Relaxed structures: Ia-3 La2O3(110) on Pm-3m SrTiO3(110)

1 cell of La2O3(110) on 4 of SrTiO3(110), with [1-11] along [1-12]; the film is strained by −2.6% and −2.6% in the plane and +2.9% along its normal. The learned potential PET-MAD placed the film on the substrate, for up to three pairs of terminations. DFT then relaxed up to 6 Å on each side of the interface, with the rest of the substrate held and the rest of the film rigid, and the same atoms of each slab alone.

The interface (40 La, 144 O, 28 Sr and 28 Ti atoms), relaxed in r2SCAN+rVV10:
240
Lattice="7.804 5.5182 0 -7.804 5.5182 0 0 0 51.84" pbc="T T F"
O -5.85 4.438 6.668
O -1.948 4.438 6.668
O 1.954 4.438 6.668
O 5.856 4.438 6.668
O 0.002 2.602 7.574
O -3.9 8.12 7.574
O 0.002 8.12 7.574
O 3.904 8.12 7.574
Ti -1.95 3.034 7.697
Ti 1.952 3.034 7.697
Ti -1.95 8.552 7.697
Ti 1.952 8.552 7.697
Sr 0.002 0.075 7.75
Sr -3.901 5.593 7.75
Sr 0.002 5.593 7.75
Sr 3.903 5.593 7.75
O -5.852 6.721 8.987
O -1.95 6.721 8.987
O 1.952 6.721 8.987
O 5.854 6.721 8.987
O -1.952 3.964 9.247
O 1.95 3.964 9.247
O -1.952 9.482 9.247
O 1.951 9.482 9.247
Sr -3.901 2.793 10.52
Sr 0.001 2.793 10.52
Sr 3.903 2.793 10.52
O -3.902 5.502 10.482
O 0 5.502 10.482
O 3.902 5.502 10.482
Ti -5.851 5.583 10.474
Ti -1.949 5.583 10.474
Ti 1.953 5.583 10.474
Ti 5.855 5.583 10.474
Sr 0.001 8.312 10.52
O 0 11.02 10.482
O -1.951 1.38 11.867
O 1.951 1.38 11.867
O -5.853 4.139 11.867
O -1.951 4.139 11.867
O 1.951 4.139 11.867
O 5.853 4.139 11.867
O -1.951 6.898 11.867
O 1.951 6.898 11.867
Sr 0 0 13.246
O -3.902 2.759 13.246
Ti -1.951 2.759 13.246
O 0 2.759 13.246
Ti 1.951 2.759 13.246
O 3.902 2.759 13.246
Sr -3.902 5.518 13.246
Sr 0 5.518 13.246
Sr 3.902 5.518 13.246
Ti -1.951 8.277 13.246
O 0 8.277 13.246
Ti 1.951 8.277 13.246
O -1.951 1.38 14.626
O 1.951 1.38 14.626
O -5.853 4.139 14.626
O -1.951 4.139 14.626
O 1.951 4.139 14.626
O 5.853 4.139 14.626
O -1.951 6.898 14.626
O 1.951 6.898 14.626
O 0 0 16.006
Sr -3.902 2.759 16.006
Sr 0 2.759 16.006
Sr 3.902 2.759 16.006
Ti -5.853 5.518 16.006
O -3.902 5.518 16.006
Ti -1.951 5.518 16.006
O 0 5.518 16.006
Ti 1.951 5.518 16.006
O 3.902 5.518 16.006
Ti 5.853 5.518 16.006
Sr 0 8.277 16.006
O -1.951 1.38 17.385
O 1.951 1.38 17.385
O -5.853 4.139 17.385
O -1.951 4.139 17.385
O 1.951 4.139 17.385
O 5.853 4.139 17.385
O -1.951 6.898 17.385
O 1.951 6.898 17.385
Sr 0 0 18.765
O -3.902 2.759 18.765
Ti -1.951 2.759 18.765
O 0 2.759 18.765
Ti 1.951 2.759 18.765
O 3.902 2.759 18.765
Sr -3.902 5.518 18.765
Sr 0 5.518 18.765
Sr 3.902 5.518 18.765
Ti -1.951 8.277 18.765
O 0 8.277 18.765
Ti 1.951 8.277 18.765
O -5.841 4.138 20.139
O 1.958 4.144 20.132
O -1.962 4.194 20.073
O 5.838 4.17 20.107
O 1.973 6.895 20.14
O -1.968 1.42 20.198
O 1.964 1.388 20.158
O -1.965 6.941 20.192
Sr 0.005 2.747 21.487
Sr -3.902 2.761 21.481
Ti -5.871 5.517 21.528
Ti -1.949 5.521 21.524
O 0.005 5.531 21.491
Ti 1.956 5.512 21.509
Ti 5.863 5.498 21.547
O 7.799 5.516 21.479
Sr -3.895 8.279 21.526
Sr 0.001 8.274 21.515
O -3.904 5.516 21.57
O 3.901 5.495 21.567
O -1.896 3.994 22.734
O -1.891 9.544 22.834
O 1.9 4.12 22.876
O -5.913 6.843 22.943
O 1.923 6.891 22.903
O 1.905 9.652 22.884
O -1.908 6.757 23.018
O 5.873 6.753 23.012
O -3.884 2.789 24.189
Ti -1.96 2.802 24.244
Sr 0.027 5.533 24.162
Sr -3.901 5.554 24.22
O -3.917 8.212 24.197
Sr -0.011 0.022 24.343
O -0.018 2.748 24.308
Ti 1.906 2.755 24.293
Sr 3.85 5.547 24.263
Ti 1.996 8.302 24.277
O 0.014 8.233 24.382
Ti -1.948 8.323 24.358
O -1.981 4.258 25.412
O 1.979 4.128 25.609
O 5.733 4.22 25.589
O -5.816 4.165 25.689
O 2.153 7.002 25.684
O 1.894 1.508 25.848
O -1.958 1.59 25.918
O -2.031 7.126 25.936
La 3.82 2.842 26.703
La -3.857 2.893 26.842
La -0.124 3.238 26.81
La 0.214 8.019 26.82
O 0.132 5.717 27.801
O -1.999 3.596 28.088
La -6.067 5.518 28.164
La 5.841 5.798 28.228
O 2.092 8.489 28.284
O -0.34 9.718 28.315
O 3.901 4.402 28.35
O -4.123 6.875 28.547
O 0.167 1.675 28.636
La -2.027 5.766 28.668
La 2.174 5.953 28.95
O 4.211 7.08 29.112
La 4.025 3.074 30.418
O -5.86 4.889 30.496
O -1.756 7.25 30.492
O 1.894 4.241 30.649
La -0.058 8.948 30.627
La -0.174 3.167 30.664
O -2.165 4.348 30.653
La -4.196 3.08 30.833
O 5.683 4.694 30.778
O 1.568 7.228 30.899
O -0.052 1.691 32.411
La -2.205 5.849 32.454
O -4.131 7.416 32.49
O 3.956 6.956 32.645
La -5.931 5.805 32.709
La 1.873 5.803 32.711
O -0.216 4.657 32.78
O 0.074 9.712 32.928
O -4.011 4.403 33.007
La 5.952 5.765 32.97
La 0.102 3.051 34.516
O -1.915 6.878 34.639
O 1.686 7.313 34.62
O 2.163 4.381 34.67
La 3.821 2.702 34.77
La 3.814 8.301 34.772
O 1.76 1.354 34.908
O -1.847 1.803 34.92
O 5.481 4.386 34.876
La -0.261 8.568 35.03
O -3.952 4.404 36.536
O -0.228 4.191 36.617
La 1.699 5.752 36.579
La -2.028 5.806 36.834
La 5.776 5.815 36.834
O 0.056 10.179 36.769
O 3.685 6.955 36.903
La -5.754 5.856 37.092
O -0.105 7.208 37.129
O -3.827 7.415 37.05
La -3.797 3.049 38.639
O 5.588 4.299 38.742
O -1.738 1.71 38.795
O 1.985 4.731 38.761
La -0.077 3.389 38.9
La -0.076 8.832 38.893
O 1.585 1.707 38.998
O -5.745 4.294 39.045
O -2.146 4.74 39.033
La 3.645 3.04 39.151
O -0.075 7.186 40.633
La 5.589 5.857 40.697
O 3.669 7.414 40.714
La -5.947 5.826 40.935
La 1.88 5.793 40.944
O -3.845 6.947 40.898
O -0.222 10.186 40.988
O 0.072 4.183 41.188
O 3.796 4.387 41.242
La -1.85 5.751 41.176
La 0.098 8.597 42.723
O -1.905 1.393 42.869
O 1.669 1.768 42.893
O -5.667 4.395 42.854
La 3.845 8.291 42.98
La 3.788 2.782 43.059
O 1.802 6.887 43.124
O -2.279 4.45 43.209
O -1.85 7.3 43.17
La -0.205 3.117 43.405
O 3.732 4.523 44.609
La -6.188 5.752 44.744
O -0.308 9.739 44.689
La 5.797 5.84 44.936
La -2.02 5.906 44.946
O 0.082 4.947 44.981
O -4.091 6.673 45.021
O -0.127 1.62 45.201
La 2.146 5.961 45.192
O 3.933 7.434 45.151

The strained slab of Ia-3 La2O3(110) alone (40 La and 60 O atoms), relaxed in r2SCAN+rVV10:
100
Lattice="7.804 5.5182 0 -7.804 5.5182 0 0 0 32" pbc="T T F"
La 0.42 8.657 6.586
O -1.735 1.443 6.685
O 1.982 2.163 6.691
O -5.451 4.385 6.74
La -3.745 2.765 6.797
La 4.062 2.912 6.859
O -1.622 7.619 6.903
La -0.116 3.097 7.048
O 1.89 7.067 6.994
O -2.145 4.32 7.131
La -5.848 5.895 8.439
O 4.073 4.519 8.463
O 0.035 9.798 8.55
O 0.305 4.736 8.734
La -1.74 5.941 8.714
La 6.012 5.911 8.781
O -3.844 7.132 8.781
O 0.101 1.814 9.044
O 4.191 7.519 9.012
La 2.267 5.96 9.069
La 4.267 3.154 10.619
O -1.966 4.433 10.702
O -5.56 4.904 10.685
La 0.152 3.438 10.85
O -1.491 7.37 10.756
La 0.175 9.044 10.855
O 2.301 4.402 11.014
O 5.887 4.848 10.996
O 1.82 7.361 10.97
La -3.925 3.191 11.094
O 0.196 1.815 12.61
La -1.957 5.972 12.653
O -3.882 7.539 12.689
O 4.204 7.079 12.843
La -5.683 5.928 12.908
La 2.121 5.926 12.91
O 0.032 4.781 12.978
O 0.322 9.836 13.126
O -3.762 4.526 13.206
La 6.2 5.888 13.168
La 0.35 3.174 14.714
O -1.667 7.001 14.837
O 1.934 7.436 14.819
O 2.411 4.504 14.869
La -3.742 2.907 14.971
La -3.734 8.344 14.969
O 2.008 1.478 15.107
O -1.599 1.926 15.118
O 5.729 4.51 15.075
La -0.013 8.691 15.229
O -3.704 4.527 16.735
O 0.02 4.315 16.816
La 1.947 5.875 16.777
La -1.78 5.93 17.033
La 6.024 5.938 17.033
O 0.304 10.302 16.967
O 3.934 7.078 17.102
O -3.579 7.539 17.249
La -5.506 5.979 17.29
O 0.143 7.332 17.328
La -3.549 3.172 18.838
O 5.837 4.422 18.941
O -1.49 1.834 18.994
O 2.233 4.855 18.96
La 0.171 3.512 19.098
La 0.173 8.955 19.092
O 1.833 1.83 19.197
O -5.497 4.418 19.244
O -1.897 4.863 19.232
La 3.893 3.163 19.35
O 0.173 7.309 20.832
La 5.837 5.98 20.895
O 3.917 7.537 20.913
La -5.699 5.949 21.134
La 2.128 5.917 21.143
O -3.597 7.071 21.097
O 0.026 10.309 21.187
O 0.32 4.306 21.387
O 4.044 4.51 21.441
La -1.602 5.874 21.375
La 0.347 8.72 22.921
O -1.657 1.516 23.067
O 1.917 1.891 23.091
O -5.419 4.518 23.053
La -3.711 2.896 23.178
La 4.036 2.905 23.258
O 2.05 7.011 23.323
O -2.031 4.573 23.408
O -1.601 7.423 23.369
La 0.043 3.24 23.603
O 3.98 4.646 24.807
La -5.94 5.876 24.942
O -0.06 9.862 24.888
La -1.772 6.029 25.144
La 6.046 5.963 25.135
O 0.33 5.07 25.18
O -3.842 6.797 25.22
O 4.181 7.557 25.349
O 0.121 1.743 25.399
La 2.394 6.085 25.391

The interface (40 La, 144 O, 28 Sr and 28 Ti atoms), relaxed in r2SCAN+rVV10:
240
Lattice="7.804 5.5182 0 -7.804 5.5182 0 0 0 53.76" pbc="T T F"
O -5.85 4.438 7.061
O -1.948 4.438 7.061
O 1.954 4.438 7.061
O 5.856 4.438 7.061
O 0.002 2.602 7.967
O -3.9 8.12 7.967
O 0.002 8.12 7.967
O 3.904 8.12 7.967
Sr 0.002 0.075 8.143
Ti -1.95 3.034 8.09
Ti 1.952 3.034 8.09
Sr -3.901 5.593 8.143
Sr 0.002 5.593 8.143
Sr 3.903 5.593 8.143
Ti -1.95 8.552 8.09
Ti 1.952 8.552 8.09
O -5.852 6.721 9.38
O -1.95 6.721 9.38
O 1.952 6.721 9.38
O 5.854 6.721 9.38
O -1.952 3.964 9.64
O 1.95 3.964 9.64
O -1.952 9.482 9.64
O 1.951 9.482 9.64
Sr -3.901 2.793 10.914
Sr 0.001 2.793 10.914
Sr 3.903 2.793 10.914
O -3.902 5.502 10.875
O 0 5.502 10.875
O 3.902 5.502 10.875
Ti -5.851 5.583 10.867
Ti -1.949 5.583 10.867
Ti 1.953 5.583 10.867
Ti 5.855 5.583 10.867
Sr 0.001 8.312 10.914
O 0 11.02 10.875
O -1.951 1.38 12.26
O 1.951 1.38 12.26
O -5.853 4.139 12.26
O -1.951 4.139 12.26
O 1.951 4.139 12.26
O 5.853 4.139 12.26
O -1.951 6.898 12.26
O 1.951 6.898 12.26
Sr 0 0 13.64
O -3.902 2.759 13.64
Ti -1.951 2.759 13.64
O 0 2.759 13.64
Ti 1.951 2.759 13.64
O 3.902 2.759 13.64
Sr -3.902 5.518 13.64
Sr 0 5.518 13.64
Sr 3.902 5.518 13.64
Ti -1.951 8.277 13.64
O 0 8.277 13.64
Ti 1.951 8.277 13.64
O -1.951 1.38 15.019
O 1.951 1.38 15.019
O -5.853 4.139 15.019
O -1.951 4.139 15.019
O 1.951 4.139 15.019
O 5.853 4.139 15.019
O -1.951 6.898 15.019
O 1.951 6.898 15.019
O 0 0 16.399
Sr -3.902 2.759 16.399
Sr 0 2.759 16.399
Sr 3.902 2.759 16.399
Ti -5.853 5.518 16.399
O -3.902 5.518 16.399
Ti -1.951 5.518 16.399
O 0 5.518 16.399
Ti 1.951 5.518 16.399
O 3.902 5.518 16.399
Ti 5.853 5.518 16.399
Sr 0 8.277 16.399
O -1.951 1.38 17.778
O 1.951 1.38 17.778
O -5.853 4.139 17.778
O -1.951 4.139 17.778
O 1.951 4.139 17.778
O 5.853 4.139 17.778
O -1.951 6.898 17.778
O 1.951 6.898 17.778
Sr 0 0 19.158
O -3.902 2.759 19.158
Ti -1.951 2.759 19.158
O 0 2.759 19.158
Ti 1.951 2.759 19.158
O 3.902 2.759 19.158
Sr -3.902 5.518 19.158
Sr 0 5.518 19.158
Sr 3.902 5.518 19.158
Ti -1.951 8.277 19.158
O 0 8.277 19.158
Ti 1.951 8.277 19.158
O 1.974 4.187 20.448
O -5.828 4.16 20.456
O -1.967 4.168 20.451
O 5.826 4.177 20.457
O -1.952 1.417 20.629
O 1.957 1.429 20.649
O -1.952 6.945 20.648
O 1.952 6.935 20.629
Sr 0.002 2.749 21.801
Sr -3.903 2.789 21.784
O -0.005 5.462 21.832
Sr -3.905 8.272 21.799
Sr -0.007 8.278 21.827
O 0.011 10.963 21.809
O -3.896 5.488 21.904
Ti 1.891 5.538 21.925
Ti 5.893 5.54 21.933
Ti -5.863 5.541 21.998
Ti -1.977 5.542 21.986
O 3.904 5.521 21.967
O -1.91 3.812 23.016
O 1.952 3.818 23.012
O 1.948 9.345 23.038
O -1.987 9.356 23.04
O 1.838 6.542 23.545
O 5.985 6.527 23.542
O -5.898 6.513 23.584
O -1.924 6.533 23.581
Ti -1.936 2.813 24.482
Ti 1.939 2.858 24.51
Sr 3.905 5.452 24.539
O 3.922 7.979 24.537
Ti 1.972 8.334 24.495
Ti -1.963 8.382 24.525
O -3.922 8.039 24.611
O -0.042 8.136 24.705
O 0.039 2.547 24.76
Sr -3.911 5.542 25.215
Sr -0.039 5.572 25.162
Sr 0.028 10.976 25.353
O -1.977 4.122 25.704
O 5.724 4.216 25.734
O 2.029 4.272 25.653
O 2.018 9.569 25.781
O -3.892 5.407 27.709
O -0.081 5.651 27.702
O 0.051 10.575 27.84
La 1.692 4.03 28.038
La -2.013 3.95 28.137
La -2.009 9.555 28.219
O 3.724 3.023 28.333
La 2.14 9.491 28.299
O 4.025 7.972 28.405
O -0.027 2.717 28.587
La -3.763 6.76 29.795
O 5.629 5.51 29.983
O -1.685 8.116 30.006
La -0.029 0.962 30.091
O 2.009 5.129 30.06
La -0.037 6.437 30.077
O -2.088 5.093 30.236
O -5.71 5.485 30.198
O 1.605 8.114 30.252
La 3.668 6.809 30.398
O -0.01 2.593 31.89
O -4.099 7.891 31.963
La -2.183 9.463 31.961
O -3.803 2.881 32.14
La 1.909 4.006 32.209
La 1.908 9.535 32.189
O -0.18 10.669 32.253
La -1.794 4.065 32.44
O 0.102 5.636 32.39
O 3.853 5.392 32.518
La 0.142 1.253 33.997
O 1.723 8.022 34.1
O -1.88 8.454 34.119
O -5.603 5.433 34.153
La 3.863 7.036 34.251
La -3.943 7.111 34.257
O -1.806 2.499 34.403
O 1.793 2.944 34.391
O -2.281 5.43 34.356
La -0.221 6.763 34.509
O 3.887 5.414 36.016
O 7.612 5.62 36.095
La 1.733 9.572 36.059
O 0.091 5.16 36.249
La -1.992 4.007 36.316
La -1.993 9.528 36.314
O 3.723 8.38 36.384
O -3.792 7.917 36.532
La 2.087 3.97 36.574
O -0.072 8.126 36.612
La 4.04 6.774 38.12
O -5.78 5.082 38.243
O -2.18 5.518 38.225
O -1.702 2.585 38.275
La -0.044 0.907 38.375
La -0.051 6.506 38.377
O 1.616 2.591 38.481
O 5.699 5.077 38.513
O 2.092 5.526 38.525
La -4.126 6.772 38.635
O -0.013 8.126 40.141
La -2.167 3.957 40.183
O 3.711 7.914 40.222
O 3.995 2.865 40.373
La 1.911 4.019 40.439
La 1.911 9.529 40.439
O -0.18 5.16 40.508
O 0.112 0.102 40.655
O -3.97 5.413 40.734
La -1.816 9.579 40.696
La 0.141 6.796 42.24
O 1.73 2.488 42.325
O -1.858 2.915 42.336
O 2.208 5.447 42.367
La -3.928 7.029 42.483
La 3.853 7.112 42.487
O 5.527 5.449 42.576
O -1.808 8.035 42.648
La -0.223 1.235 42.707
O 1.787 8.504 42.653
La 1.77 4.048 44.266
O -3.881 5.422 44.282
O -0.158 5.61 44.309
La -1.986 4.001 44.529
O 3.723 2.81 44.602
La -2.033 9.54 44.616
O 0.064 10.743 44.551
O 3.995 7.893 44.773
O -0.045 2.606 44.878
La 2.062 9.501 44.882
O -1.639 7.952 46.217
O 2.141 5.132 46.325
La -3.662 6.695 46.282
O 5.658 5.722 46.437
La -0.03 1.023 46.49
La -0.036 6.389 46.506
O -2.04 5.026 46.626
O -5.769 5.784 46.637
O 1.685 8.008 46.584
La 3.614 6.743 46.749

The strained slab of Ia-3 La2O3(110) alone (40 La and 60 O atoms), relaxed in r2SCAN+rVV10:
100
Lattice="7.804 5.5182 0 -7.804 5.5182 0 0 0 32" pbc="T T F"
O -3.871 5.315 6.55
La 1.649 4.122 6.596
O -0.141 5.597 6.6
O 3.7 3.102 6.849
La -1.997 4.024 6.814
O 0.08 10.381 6.773
La -1.993 9.575 6.856
La 2.179 9.468 7.03
O 4.095 7.957 7.096
O 0.061 2.726 7.194
La -3.785 6.795 8.385
O 5.633 5.471 8.617
O -1.728 8.134 8.598
La -0.01 0.939 8.722
O 1.996 5.063 8.651
La -0.046 6.447 8.785
O -2.097 5.075 8.901
O -5.683 5.469 8.885
O 1.652 8.091 8.931
La 3.681 6.773 9.054
O -0.011 2.569 10.544
O -4.086 7.873 10.611
La -2.176 9.443 10.607
O -3.79 2.839 10.8
La 1.911 3.965 10.841
La 1.934 9.528 10.854
O -0.171 10.646 10.896
La -1.793 4.038 11.094
O 0.12 5.598 11.063
O 3.858 5.362 11.159
La 0.148 1.231 12.649
O -5.597 5.411 12.805
O 1.729 8 12.752
O -1.874 8.432 12.771
La 3.869 7.014 12.903
La -3.936 7.089 12.909
O 1.799 2.922 13.042
O -2.275 5.408 13.008
O -1.8 2.477 13.055
La -0.215 6.741 13.161
O 3.893 5.392 14.668
O 7.618 5.598 14.747
La 1.739 9.55 14.711
O 0.097 5.138 14.901
La -1.986 3.985 14.968
O 3.729 8.358 15.036
La -1.987 9.506 14.966
La 2.093 3.948 15.226
O -3.786 7.895 15.184
O -0.066 8.104 15.264
La 4.047 6.752 16.772
O -1.697 2.563 16.927
O -5.774 5.06 16.895
O -2.174 5.496 16.877
La -0.038 0.885 17.027
La -0.045 6.484 17.029
O 1.622 2.569 17.132
O 5.705 5.055 17.165
O 2.098 5.504 17.176
La -4.12 6.75 17.287
La -2.16 3.935 18.835
O -0.007 8.104 18.793
O 3.717 7.892 18.874
O 4.001 2.843 19.025
La 1.917 3.997 19.091
La 1.917 9.507 19.09
O -0.174 5.138 19.16
O -7.686 5.598 19.307
La -1.81 9.557 19.348
O -3.964 5.391 19.386
La 0.147 6.774 20.892
O 1.736 2.466 20.976
O -1.852 2.893 20.988
O 2.214 5.425 21.018
La -3.922 7.007 21.134
La 3.859 7.09 21.139
O 5.533 5.426 21.228
O -1.802 8.013 21.3
O 1.793 8.482 21.305
La -0.217 1.213 21.359
La 1.776 4.025 22.918
O -3.875 5.4 22.934
O -0.152 5.588 22.961
La -1.98 3.979 23.181
O 0.07 10.721 23.203
O 3.729 2.788 23.253
La -2.027 9.518 23.268
O 4.001 7.871 23.425
O -0.039 2.583 23.53
La 2.068 9.479 23.533
La -3.656 6.673 24.934
O -1.633 7.93 24.869
O 2.147 5.11 24.977
La -0.024 1.001 25.142
O 5.664 5.7 25.089
La -0.03 6.367 25.158
O 1.691 7.986 25.236
O -2.034 5.004 25.278
O -5.762 5.762 25.289
La 3.62 6.721 25.401
